Relaxed structures from a DFT study of the reaction BH2* → BH* + H* (decomposition of an adsorbed fragment; the group's H moves to a surface Ge atom that is two bonds from its site, and its B atom bonds to a surface Ge atom that is bonded to its site) at the two atoms of one dimer (Ge-BH2 and Ge-H) on otherwise clean Ge(001)-2×1, strained by −3.0% in its plane

They can include metastable forms and reference structures, such as a clean host or a free molecule. Learned potentials proposed many of the starting structures, and made any amorphous part.

A slab (BGe112H35), relaxed in r2SCAN+rVV10 with the first 64 atoms held:
148
Lattice="15.5209 0 0 0 15.5209 0 0 0 25" pbc="T T F"
H 1.94 0.792 6
H 5.82 0.792 6
H 9.701 0.792 6
H 13.581 0.792 6
H 1.94 3.088 6
H 5.82 3.088 6
H 9.701 3.088 6
H 13.581 3.088 6
H 1.94 4.672 6
H 5.82 4.672 6
H 9.701 4.672 6
H 13.581 4.672 6
H 1.94 6.968 6
H 5.82 6.968 6
H 9.701 6.968 6
H 13.581 6.968 6
H 1.94 8.552 6
H 5.82 8.552 6
H 9.701 8.552 6
H 13.581 8.552 6
H 1.94 10.849 6
H 5.82 10.849 6
H 9.701 10.849 6
H 13.581 10.849 6
H 1.94 12.433 6
H 5.82 12.433 6
H 9.701 12.433 6
H 13.581 12.433 6
H 1.94 14.729 6
H 5.82 14.729 6
H 9.701 14.729 6
H 13.581 14.729 6
Ge 1.94 1.94 7.026
Ge 5.82 1.94 7.026
Ge 9.701 1.94 7.026
Ge 13.581 1.94 7.026
Ge 1.94 5.82 7.026
Ge 5.82 5.82 7.026
Ge 9.701 5.82 7.026
Ge 13.581 5.82 7.026
Ge 1.94 9.701 7.026
Ge 5.82 9.701 7.026
Ge 9.701 9.701 7.026
Ge 13.581 9.701 7.026
Ge 1.94 13.581 7.026
Ge 5.82 13.581 7.026
Ge 9.701 13.581 7.026
Ge 13.581 13.581 7.026
Ge 0 1.94 8.47
Ge 3.88 1.94 8.47
Ge 7.76 1.94 8.47
Ge 11.641 1.94 8.47
Ge 0 5.82 8.47
Ge 3.88 5.82 8.47
Ge 7.76 5.82 8.47
Ge 11.641 5.82 8.47
Ge 0 9.701 8.47
Ge 3.88 9.701 8.47
Ge 7.76 9.701 8.47
Ge 11.641 9.701 8.47
Ge 0 13.581 8.47
Ge 3.88 13.581 8.47
Ge 7.76 13.581 8.47
Ge 11.641 13.581 8.47
Ge 3.897 -0.001 9.91
Ge 7.703 0 9.916
Ge 11.653 0 9.909
Ge 15.462 0 9.915
Ge 3.93 3.878 9.909
Ge 7.755 3.881 9.908
Ge 11.689 3.882 9.92
Ge 15.507 3.879 9.902
Ge 3.888 7.76 9.905
Ge 7.71 7.761 9.907
Ge 11.668 7.76 9.906
Ge 15.46 7.761 9.916
Ge 3.931 11.643 9.909
Ge 7.757 11.641 9.909
Ge 11.69 11.639 9.92
Ge 15.508 11.643 9.903
Ge 1.919 0.001 11.273
Ge 9.677 0 11.28
Ge 1.958 3.882 11.273
Ge 9.716 3.904 11.299
Ge 1.916 7.76 11.276
Ge 9.685 7.761 11.261
Ge 1.959 11.643 11.273
Ge 9.718 11.621 11.301
Ge 5.794 0 11.442
Ge 13.549 0 11.437
Ge 5.848 3.863 11.415
Ge 13.614 3.876 11.425
Ge 5.796 7.759 11.418
Ge 13.554 7.761 11.449
Ge 13.615 11.644 11.425
Ge 5.848 11.656 11.415
Ge 1.94 1.942 12.695
Ge 9.705 1.946 12.702
Ge 1.938 5.82 12.703
Ge 9.764 5.858 12.715
Ge 1.939 9.703 12.697
Ge 9.764 9.665 12.713
Ge 1.942 13.582 12.7
Ge 9.706 13.578 12.708
Ge 5.824 1.942 12.927
Ge 13.584 1.941 12.918
Ge 5.793 5.808 12.88
Ge 13.575 5.799 12.915
Ge 5.793 9.711 12.88
Ge 13.575 9.721 12.917
Ge 5.825 13.577 12.925
Ge 13.583 13.579 12.918
Ge 7.811 5.829 14.239
Ge 7.812 9.689 14.238
Ge 0.071 1.802 14.302
Ge 7.835 1.793 14.314
Ge 3.809 2.078 14.301
Ge 11.578 2.077 14.306
Ge 3.815 5.674 14.304
Ge 11.581 5.749 14.313
Ge 0.06 5.955 14.3
Ge 0.063 9.562 14.296
Ge 3.812 9.841 14.3
Ge 11.58 9.772 14.313
Ge 3.815 13.44 14.305
Ge 11.581 13.442 14.312
Ge 0.069 13.716 14.305
Ge 7.833 13.726 14.317
Ge 10.668 -0.001 15.125
Ge 0.974 3.882 15.124
Ge 2.909 7.757 15.115
Ge 0.979 11.636 15.119
Ge 2.902 15.519 15.119
Ge 8.815 3.829 15.158
Ge 8.811 11.689 15.16
Ge 8.336 7.759 15.581
Ge 11.397 7.761 15.64
Ge 0.535 -0.001 15.973
Ge 8.298 0 15.985
Ge 3.347 3.874 15.977
Ge 11.177 3.906 15.963
Ge 0.535 7.76 15.966
Ge 3.35 11.639 15.976
Ge 11.173 11.612 15.965
H 12.56 7.762 16.662
B 9.703 7.758 17.019
H 9.799 6.714 17.602
H 9.799 8.801 17.604

A slab (BGe112H35), relaxed in r2SCAN+rVV10 with the first 64 atoms held:
148
Lattice="15.5209 0 0 0 15.5209 0 0 0 25" pbc="T T F"
H 1.94 0.792 6
H 5.82 0.792 6
H 9.701 0.792 6
H 13.581 0.792 6
H 1.94 3.088 6
H 5.82 3.088 6
H 9.701 3.088 6
H 13.581 3.088 6
H 1.94 4.672 6
H 5.82 4.672 6
H 9.701 4.672 6
H 13.581 4.672 6
H 1.94 6.968 6
H 5.82 6.968 6
H 9.701 6.968 6
H 13.581 6.968 6
H 1.94 8.552 6
H 5.82 8.552 6
H 9.701 8.552 6
H 13.581 8.552 6
H 1.94 10.849 6
H 5.82 10.849 6
H 9.701 10.849 6
H 13.581 10.849 6
H 1.94 12.433 6
H 5.82 12.433 6
H 9.701 12.433 6
H 13.581 12.433 6
H 1.94 14.729 6
H 5.82 14.729 6
H 9.701 14.729 6
H 13.581 14.729 6
Ge 1.94 1.94 7.026
Ge 5.82 1.94 7.026
Ge 9.701 1.94 7.026
Ge 13.581 1.94 7.026
Ge 1.94 5.82 7.026
Ge 5.82 5.82 7.026
Ge 9.701 5.82 7.026
Ge 13.581 5.82 7.026
Ge 1.94 9.701 7.026
Ge 5.82 9.701 7.026
Ge 9.701 9.701 7.026
Ge 13.581 9.701 7.026
Ge 1.94 13.581 7.026
Ge 5.82 13.581 7.026
Ge 9.701 13.581 7.026
Ge 13.581 13.581 7.026
Ge 0 1.94 8.47
Ge 3.88 1.94 8.47
Ge 7.76 1.94 8.47
Ge 11.641 1.94 8.47
Ge 0 5.82 8.47
Ge 3.88 5.82 8.47
Ge 7.76 5.82 8.47
Ge 11.641 5.82 8.47
Ge 0 9.701 8.47
Ge 3.88 9.701 8.47
Ge 7.76 9.701 8.47
Ge 11.641 9.701 8.47
Ge 0 13.581 8.47
Ge 3.88 13.581 8.47
Ge 7.76 13.581 8.47
Ge 11.641 13.581 8.47
Ge 7.709 0 9.921
Ge 11.652 0.003 9.912
Ge 15.461 0 9.916
Ge 3.92 3.874 9.902
Ge 7.755 3.883 9.908
Ge 11.686 3.884 9.922
Ge 15.506 3.878 9.899
Ge 3.89 7.761 9.901
Ge 7.714 7.762 9.905
Ge 11.676 7.761 9.903
Ge 15.467 7.761 9.912
Ge 3.929 11.645 9.906
Ge 7.76 11.639 9.915
Ge 11.683 11.633 9.927
Ge 15.509 11.644 9.901
Ge 3.903 15.519 9.915
Ge 1.954 3.881 11.274
Ge 9.714 3.905 11.31
Ge 1.921 7.764 11.275
Ge 9.692 7.789 11.256
Ge 1.96 11.646 11.275
Ge 9.715 11.632 11.326
Ge 1.92 15.518 11.273
Ge 9.682 15.511 11.292
Ge 5.837 3.843 11.399
Ge 13.614 3.864 11.421
Ge 5.797 7.768 11.41
Ge 13.563 7.768 11.441
Ge 5.842 11.673 11.411
Ge 13.615 11.656 11.42
Ge 13.546 15.514 11.439
Ge 5.8 15.503 11.452
Ge 1.936 1.94 12.694
Ge 9.703 1.949 12.713
Ge 1.94 5.822 12.697
Ge 9.779 5.89 12.704
Ge 1.937 9.704 12.698
Ge 9.766 9.654 12.745
Ge 1.939 13.583 12.706
Ge 9.681 13.587 12.729
Ge 5.755 5.794 12.838
Ge 5.821 1.933 12.926
Ge 13.577 1.935 12.922
Ge 13.605 5.797 12.89
Ge 5.785 9.723 12.864
Ge 13.583 9.73 12.902
Ge 13.556 13.58 12.927
Ge 5.854 13.572 12.957
Ge 7.781 5.732 14.172
Ge 7.799 9.823 14.219
Ge 7.822 1.743 14.328
Ge 0.066 1.795 14.304
Ge 11.57 2.044 14.317
Ge 3.805 2.068 14.299
Ge 3.812 5.669 14.304
Ge 11.609 5.734 14.283
Ge 0.07 5.954 14.299
Ge 0.062 9.565 14.294
Ge 11.599 9.844 14.311
Ge 3.816 9.851 14.298
Ge 3.821 13.434 14.304
Ge 11.558 13.397 14.324
Ge 7.875 13.622 14.34
Ge 0.055 13.714 14.3
Ge 0.978 3.873 15.119
Ge 2.925 7.763 15.105
Ge 0.971 11.64 15.121
Ge 2.899 15.507 15.12
Ge 10.646 15.483 15.129
Ge 8.831 3.771 15.154
Ge 8.269 7.757 15.324
Ge 11.617 7.779 15.612
Ge 8.588 11.661 15.605
Ge 11.199 3.908 15.946
Ge 3.349 3.866 15.974
Ge 0.55 7.762 15.961
Ge 3.343 11.642 15.978
Ge 11.129 11.61 16.013
Ge 0.53 15.513 15.972
Ge 8.28 15.462 15.976
B 9.821 7.695 16.568
H 12.802 7.742 16.599
H 7.797 11.595 16.929
H 9.725 7.618 17.753

A slab (BGe112H35), relaxed in r2SCAN+rVV10 with the first 64 atoms held:
148
Lattice="15.5209 0 0 0 15.5209 0 0 0 25" pbc="T T F"
H 1.94 0.792 6
H 5.82 0.792 6
H 9.701 0.792 6
H 13.581 0.792 6
H 1.94 3.088 6
H 5.82 3.088 6
H 9.701 3.088 6
H 13.581 3.088 6
H 1.94 4.672 6
H 5.82 4.672 6
H 9.701 4.672 6
H 13.581 4.672 6
H 1.94 6.968 6
H 5.82 6.968 6
H 9.701 6.968 6
H 13.581 6.968 6
H 1.94 8.552 6
H 5.82 8.552 6
H 9.701 8.552 6
H 13.581 8.552 6
H 1.94 10.849 6
H 5.82 10.849 6
H 9.701 10.849 6
H 13.581 10.849 6
H 1.94 12.433 6
H 5.82 12.433 6
H 9.701 12.433 6
H 13.581 12.433 6
H 1.94 14.729 6
H 5.82 14.729 6
H 9.701 14.729 6
H 13.581 14.729 6
Ge 1.94 1.94 7.026
Ge 5.82 1.94 7.026
Ge 9.701 1.94 7.026
Ge 13.581 1.94 7.026
Ge 1.94 5.82 7.026
Ge 5.82 5.82 7.026
Ge 9.701 5.82 7.026
Ge 13.581 5.82 7.026
Ge 1.94 9.701 7.026
Ge 5.82 9.701 7.026
Ge 9.701 9.701 7.026
Ge 13.581 9.701 7.026
Ge 1.94 13.581 7.026
Ge 5.82 13.581 7.026
Ge 9.701 13.581 7.026
Ge 13.581 13.581 7.026
Ge 0 1.94 8.47
Ge 3.88 1.94 8.47
Ge 7.76 1.94 8.47
Ge 11.641 1.94 8.47
Ge 0 5.82 8.47
Ge 3.88 5.82 8.47
Ge 7.76 5.82 8.47
Ge 11.641 5.82 8.47
Ge 0 9.701 8.47
Ge 3.88 9.701 8.47
Ge 7.76 9.701 8.47
Ge 11.641 9.701 8.47
Ge 0 13.581 8.47
Ge 3.88 13.581 8.47
Ge 7.76 13.581 8.47
Ge 11.641 13.581 8.47
Ge 3.907 0.001 9.915
Ge 7.707 -0.001 9.92
Ge 15.465 -0.001 9.914
Ge 3.927 3.874 9.905
Ge 7.751 3.885 9.919
Ge 11.673 3.891 9.926
Ge 15.509 3.877 9.901
Ge 3.895 7.758 9.903
Ge 7.709 7.76 9.905
Ge 11.672 7.758 9.905
Ge 15.469 7.761 9.909
Ge 3.921 11.646 9.901
Ge 7.757 11.639 9.909
Ge 11.69 11.638 9.92
Ge 15.507 11.645 9.9
Ge 11.649 15.518 9.913
Ge 1.922 0.002 11.271
Ge 9.678 0.02 11.292
Ge 1.959 3.878 11.275
Ge 9.708 3.905 11.331
Ge 9.685 7.74 11.258
Ge 1.923 7.759 11.272
Ge 1.955 11.644 11.274
Ge 9.72 11.63 11.306
Ge 5.832 3.839 11.415
Ge 13.607 3.864 11.411
Ge 5.8 7.739 11.42
Ge 13.565 7.757 11.436
Ge 5.837 11.67 11.398
Ge 13.614 11.656 11.424
Ge 13.55 15.519 11.432
Ge 5.803 0.018 11.456
Ge 1.941 1.938 12.701
Ge 9.655 1.95 12.722
Ge 1.938 5.821 12.699
Ge 9.779 9.647 12.693
Ge 1.941 9.701 12.691
Ge 1.937 13.583 12.698
Ge 9.695 13.584 12.717
Ge 9.717 5.888 12.768
Ge 5.758 9.719 12.837
Ge 13.58 1.936 12.912
Ge 5.803 5.783 12.875
Ge 13.601 5.789 12.887
Ge 13.607 9.721 12.894
Ge 5.819 13.58 12.921
Ge 13.575 13.585 12.926
Ge 5.877 1.94 12.968
Ge 7.789 9.749 14.163
Ge 0.064 1.798 14.304
Ge 11.56 2.009 14.278
Ge 3.826 2.078 14.294
Ge 7.777 5.545 14.282
Ge 3.822 5.661 14.292
Ge 11.604 5.779 14.271
Ge 0.066 5.948 14.298
Ge 0.075 9.56 14.298
Ge 3.81 9.842 14.299
Ge 11.606 9.795 14.279
Ge 3.809 13.445 14.302
Ge 11.566 13.464 14.323
Ge 0.066 13.719 14.307
Ge 7.813 13.755 14.332
Ge 7.886 1.986 14.374
Ge 2.907 0.007 15.118
Ge 0.98 3.873 15.121
Ge 2.928 7.745 15.102
Ge 0.981 11.64 15.119
Ge 8.817 11.717 15.149
Ge 10.59 15.51 15.157
Ge 8.243 7.686 15.278
Ge 10.809 3.902 15.611
Ge 11.597 7.775 15.647
Ge 11.188 11.605 15.949
Ge 8.228 0.069 15.96
Ge 8.27 3.834 16.016
Ge 3.351 3.869 15.972
Ge 0.553 7.755 15.962
Ge 3.351 11.643 15.973
Ge 0.54 15.519 15.975
B 9.775 7.865 16.542
H 12.786 7.807 16.626
H 11.613 3.888 16.929
H 9.641 8.046 17.713

A slab (BGe112H37), relaxed in r2SCAN+rVV10 with the first 64 atoms held:
150
Lattice="15.5209 0 0 0 15.5209 0 0 0 25" pbc="T T F"
H 1.94 0.792 6
H 5.82 0.792 6
H 9.701 0.792 6
H 13.581 0.792 6
H 1.94 3.088 6
H 5.82 3.088 6
H 9.701 3.088 6
H 13.581 3.088 6
H 1.94 4.672 6
H 5.82 4.672 6
H 9.701 4.672 6
H 13.581 4.672 6
H 1.94 6.968 6
H 5.82 6.968 6
H 9.701 6.968 6
H 13.581 6.968 6
H 1.94 8.552 6
H 5.82 8.552 6
H 9.701 8.552 6
H 13.581 8.552 6
H 1.94 10.849 6
H 5.82 10.849 6
H 9.701 10.849 6
H 13.581 10.849 6
H 1.94 12.433 6
H 5.82 12.433 6
H 9.701 12.433 6
H 13.581 12.433 6
H 1.94 14.729 6
H 5.82 14.729 6
H 9.701 14.729 6
H 13.581 14.729 6
Ge 1.94 1.94 7.026
Ge 5.82 1.94 7.026
Ge 9.701 1.94 7.026
Ge 13.581 1.94 7.026
Ge 1.94 5.82 7.026
Ge 5.82 5.82 7.026
Ge 9.701 5.82 7.026
Ge 13.581 5.82 7.026
Ge 1.94 9.701 7.026
Ge 5.82 9.701 7.026
Ge 9.701 9.701 7.026
Ge 13.581 9.701 7.026
Ge 1.94 13.581 7.026
Ge 5.82 13.581 7.026
Ge 9.701 13.581 7.026
Ge 13.581 13.581 7.026
Ge 0 1.94 8.47
Ge 3.88 1.94 8.47
Ge 7.76 1.94 8.47
Ge 11.641 1.94 8.47
Ge 0 5.82 8.47
Ge 3.88 5.82 8.47
Ge 7.76 5.82 8.47
Ge 11.641 5.82 8.47
Ge 0 9.701 8.47
Ge 3.88 9.701 8.47
Ge 7.76 9.701 8.47
Ge 11.641 9.701 8.47
Ge 0 13.581 8.47
Ge 3.88 13.581 8.47
Ge 7.76 13.581 8.47
Ge 11.641 13.581 8.47
Ge 3.901 -0.001 9.909
Ge 7.706 0.002 9.915
Ge 11.655 0.003 9.906
Ge 15.467 0.002 9.913
Ge 3.926 3.877 9.906
Ge 7.759 3.881 9.912
Ge 11.685 3.881 9.924
Ge 15.503 3.879 9.905
Ge 3.893 7.76 9.905
Ge 7.704 7.761 9.907
Ge 11.673 7.76 9.901
Ge 15.467 7.76 9.912
Ge 3.93 11.643 9.909
Ge 7.754 11.638 9.912
Ge 11.675 11.637 9.919
Ge 15.509 11.643 9.904
Ge 9.69 7.766 11.244
Ge 1.923 -0.001 11.272
Ge 1.956 3.883 11.274
Ge 9.719 3.91 11.317
Ge 1.92 7.761 11.275
Ge 1.959 11.642 11.276
Ge 9.713 11.607 11.311
Ge 9.683 15.516 11.275
Ge 13.553 0.008 11.431
Ge 5.844 3.863 11.408
Ge 13.608 3.876 11.432
Ge 5.792 7.766 11.425
Ge 13.563 7.756 11.438
Ge 13.604 11.646 11.415
Ge 5.843 11.656 11.418
Ge 5.796 15.513 11.442
Ge 1.941 1.941 12.692
Ge 9.699 1.938 12.71
Ge 1.939 5.821 12.702
Ge 9.738 5.88 12.714
Ge 9.7 9.641 12.716
Ge 1.938 9.7 12.701
Ge 1.94 13.582 12.701
Ge 9.663 13.579 12.684
Ge 5.819 1.94 12.918
Ge 13.582 1.94 12.929
Ge 5.785 5.8 12.873
Ge 13.582 5.805 12.919
Ge 5.802 9.718 12.89
Ge 13.598 9.719 12.898
Ge 5.835 13.577 12.931
Ge 13.597 13.584 12.901
Ge 7.81 5.845 14.212
Ge 7.821 9.681 14.235
Ge 11.575 9.679 14.239
Ge 11.562 13.559 14.243
Ge 0.076 1.803 14.306
Ge 7.819 1.784 14.32
Ge 3.811 2.079 14.298
Ge 11.572 2.087 14.323
Ge 3.816 5.68 14.304
Ge 11.567 5.743 14.294
Ge 0.065 5.959 14.306
Ge 0.066 9.56 14.305
Ge 3.815 9.843 14.298
Ge 3.819 13.437 14.3
Ge 0.07 13.72 14.309
Ge 7.857 13.671 14.302
Ge 8.781 3.834 15.144
Ge 0.985 3.884 15.12
Ge 2.918 7.763 15.118
Ge 0.978 11.638 15.122
Ge 2.914 15.516 15.116
Ge 10.596 0.047 15.157
Ge 8.418 11.647 15.517
Ge 10.903 11.618 15.536
Ge 11.481 7.749 15.693
Ge 7.955 7.761 15.709
Ge 0.549 0.002 15.975
Ge 3.355 3.877 15.973
Ge 11.149 3.921 15.957
Ge 0.544 7.759 15.976
Ge 3.348 11.641 15.972
Ge 8.225 15.485 15.979
H 6.692 7.711 16.587
H 12.737 7.735 16.583
B 9.725 7.583 16.685
H 7.885 11.612 16.959
H 11.494 11.639 16.954
H 9.716 7.27 17.837

A slab (BGe112H35), relaxed in r2SCAN+rVV10 with the first 64 atoms held:
148
Lattice="15.5209 0 0 0 15.5209 0 0 0 25" pbc="T T F"
H 1.94 0.792 6
H 5.82 0.792 6
H 9.701 0.792 6
H 13.581 0.792 6
H 1.94 3.088 6
H 5.82 3.088 6
H 9.701 3.088 6
H 13.581 3.088 6
H 1.94 4.672 6
H 5.82 4.672 6
H 9.701 4.672 6
H 13.581 4.672 6
H 1.94 6.968 6
H 5.82 6.968 6
H 9.701 6.968 6
H 13.581 6.968 6
H 1.94 8.552 6
H 5.82 8.552 6
H 9.701 8.552 6
H 13.581 8.552 6
H 1.94 10.849 6
H 5.82 10.849 6
H 9.701 10.849 6
H 13.581 10.849 6
H 1.94 12.433 6
H 5.82 12.433 6
H 9.701 12.433 6
H 13.581 12.433 6
H 1.94 14.729 6
H 5.82 14.729 6
H 9.701 14.729 6
H 13.581 14.729 6
Ge 1.94 1.94 7.026
Ge 5.82 1.94 7.026
Ge 9.701 1.94 7.026
Ge 13.581 1.94 7.026
Ge 1.94 5.82 7.026
Ge 5.82 5.82 7.026
Ge 9.701 5.82 7.026
Ge 13.581 5.82 7.026
Ge 1.94 9.701 7.026
Ge 5.82 9.701 7.026
Ge 9.701 9.701 7.026
Ge 13.581 9.701 7.026
Ge 1.94 13.581 7.026
Ge 5.82 13.581 7.026
Ge 9.701 13.581 7.026
Ge 13.581 13.581 7.026
Ge 0 1.94 8.47
Ge 3.88 1.94 8.47
Ge 7.76 1.94 8.47
Ge 11.641 1.94 8.47
Ge 0 5.82 8.47
Ge 3.88 5.82 8.47
Ge 7.76 5.82 8.47
Ge 11.641 5.82 8.47
Ge 0 9.701 8.47
Ge 3.88 9.701 8.47
Ge 7.76 9.701 8.47
Ge 11.641 9.701 8.47
Ge 0 13.581 8.47
Ge 3.88 13.581 8.47
Ge 7.76 13.581 8.47
Ge 11.641 13.581 8.47
Ge 3.902 0 9.909
Ge 7.706 0.001 9.915
Ge 11.656 0.001 9.905
Ge 15.47 0.001 9.911
Ge 3.926 3.876 9.906
Ge 7.758 3.881 9.912
Ge 11.683 3.882 9.923
Ge 15.505 3.879 9.903
Ge 3.893 7.76 9.905
Ge 7.705 7.761 9.91
Ge 11.664 7.76 9.908
Ge 15.464 7.76 9.912
Ge 3.933 11.644 9.909
Ge 7.755 11.638 9.914
Ge 11.679 11.637 9.918
Ge 15.512 11.643 9.902
Ge 1.924 0 11.271
Ge 1.956 3.883 11.275
Ge 9.717 3.91 11.316
Ge 1.919 7.761 11.274
Ge 9.682 7.759 11.266
Ge 1.961 11.642 11.276
Ge 9.717 11.608 11.312
Ge 9.685 15.513 11.275
Ge 13.555 0.008 11.425
Ge 5.842 3.859 11.408
Ge 13.609 3.876 11.426
Ge 5.79 7.763 11.426
Ge 13.558 7.756 11.44
Ge 13.608 11.648 11.412
Ge 5.845 11.657 11.421
Ge 5.795 15.517 11.443
Ge 1.94 1.94 12.694
Ge 9.699 1.937 12.703
Ge 1.934 5.822 12.702
Ge 9.734 5.868 12.735
Ge 9.707 9.649 12.731
Ge 1.941 9.7 12.699
Ge 1.939 13.584 12.7
Ge 9.655 13.573 12.691
Ge 5.822 1.941 12.924
Ge 13.583 1.939 12.917
Ge 5.782 5.795 12.87
Ge 13.582 5.802 12.914
Ge 5.806 9.715 12.89
Ge 13.601 9.724 12.895
Ge 5.832 13.583 12.933
Ge 13.598 13.585 12.896
Ge 7.784 5.843 14.247
Ge 11.571 13.546 14.246
Ge 0.071 1.803 14.301
Ge 7.829 1.788 14.319
Ge 3.809 2.078 14.301
Ge 11.577 2.089 14.306
Ge 3.812 5.677 14.301
Ge 11.574 5.739 14.303
Ge 0.061 5.96 14.305
Ge 0.068 9.56 14.301
Ge 7.812 9.69 14.253
Ge 11.593 9.698 14.256
Ge 3.817 9.844 14.296
Ge 3.815 13.442 14.301
Ge 0.067 13.72 14.305
Ge 7.849 13.685 14.307
Ge 10.614 0.046 15.14
Ge 8.794 3.837 15.147
Ge 0.977 3.883 15.12
Ge 2.919 7.763 15.114
Ge 0.977 11.639 15.118
Ge 2.902 15.518 15.119
Ge 8.4 11.661 15.527
Ge 10.906 11.628 15.579
Ge 7.986 7.759 15.707
Ge 11.52 7.763 15.685
Ge 0.532 0.003 15.973
Ge 3.346 3.878 15.974
Ge 11.165 3.907 15.958
Ge 0.543 7.761 15.973
Ge 3.346 11.641 15.97
Ge 8.247 15.495 15.98
B 9.752 7.317 16.572
H 12.77 7.715 16.589
H 7.848 11.628 16.962
H 9.771 6.58 17.513
